Relaxed structures from a DFT study of the aqueous cleavage of the Ge-Si bond of Ge(OH)3-SiH3 (a cluster model of SiGe) by F⁻; 3 further explicit waters

They can include metastable forms and fragments. Learned potentials proposed many of the starting structures.

The reactants' complex (1 F, 1 Ge, 12 H, 6 O and 1 Si atoms, charge -1, singlet), relaxed in B3LYP-D4 in a continuum of water:
21
pbc="F F F"
O -1.741 -0.597 -0.58
Ge -0.208 -1.49 -0.265
O 0.099 -1.487 1.503
O 1.139 -0.601 -1.074
Si -0.359 -3.707 -1.135
F 0.266 0.947 2.374
O -0.051 3.276 -0.847
O -1.726 1.744 0.851
O 1.751 1.646 0.422
H -1.775 0.262 -0.08
H 0.165 -0.557 1.873
H 1.411 0.204 -0.568
H -0.592 -3.625 -2.597
H 0.915 -4.411 -0.856
H -1.488 -4.4 -0.472
H -0.125 2.964 -1.762
H 0.693 2.754 -0.461
H -1.263 2.349 0.231
H -1.014 1.474 1.49
H 2.657 1.851 0.694
H 1.243 1.405 1.257

The products' complex (1 F, 1 Ge, 12 H, 6 O and 1 Si atoms, charge -1, singlet), relaxed in B3LYP-D4 in a continuum of water:
21
pbc="F F F"
O 1.795 0.084 0.245
Ge 1.112 -0.137 -1.426
O 2.274 -0.579 -2.743
O 0.656 -1.912 -1.102
Si -1.794 1.909 1.4
F 1.485 1.703 -1.755
O -0.623 0.193 -1.801
O 0.342 -0.873 2.43
O -1.36 -2.289 0.663
H 2.093 1.002 0.351
H 2.678 0.228 -3.098
H 1.423 -2.429 -0.815
H -2.313 0.599 0.945
H -2.638 2.991 0.83
H -1.856 1.982 2.881
H -0.396 2.095 0.95
H -0.728 1.136 -2.001
H 0.885 -0.493 1.704
H -0.333 -1.392 1.943
H -2.052 -1.657 0.42
H -0.649 -2.16 -0.021

An intermediate (1 F, 1 Ge, 12 H, 6 O and 1 Si atoms, charge -1, singlet), relaxed in B3LYP-D4 in a continuum of water:
21
pbc="F F F"
O 0.196 0.18 1.289
Ge -0.907 -0.661 -0.011
O 0.407 -1.874 -0.415
O -0.841 0.893 -0.974
Si -2.809 -1.274 1.304
F -1.902 -1.412 -1.556
O 2.044 2.119 1.235
O 2.712 -0.698 -1.482
O 1.664 1.924 -1.52
H 0.382 -0.417 2.029
H 0.068 -2.466 -1.106
H -1.364 0.762 -1.781
H -3.081 -2.723 1.127
H -3.981 -0.496 0.829
H -2.594 -0.993 2.746
H 1.341 1.413 1.288
H 1.649 2.901 1.649
H 2.426 0.24 -1.552
H 1.926 -1.145 -1.094
H 1.916 2.146 -0.595
H 0.745 1.582 -1.41

An intermediate (1 F, 1 Ge, 12 H, 6 O and 1 Si atoms, charge -1, singlet), relaxed in B3LYP-D4 in a continuum of water:
21
pbc="F F F"
O 0.221 -0.731 -2.276
Ge 1.594 -0.871 -1.18
O 1.186 -1.642 0.36
O 2.574 0.568 -0.946
Si -2.187 0.968 -0.77
F 2.704 -1.949 -2.025
O 1.164 2.231 0.63
O -1.416 -2.258 0.207
O 1.034 0.19 2.46
H -0.575 -0.324 -1.801
H 0.238 -1.968 0.349
H 2.083 1.243 -0.394
H -3.074 0.971 0.466
H -1.42 2.253 -0.459
H -3.182 1.566 -1.751
H 0.278 2.297 0.228
H -1.67 -1.38 -0.176
H -1.862 -2.291 1.069
H 1.052 1.578 1.365
H 1.092 -0.512 1.77
H 0.167 0.063 2.873
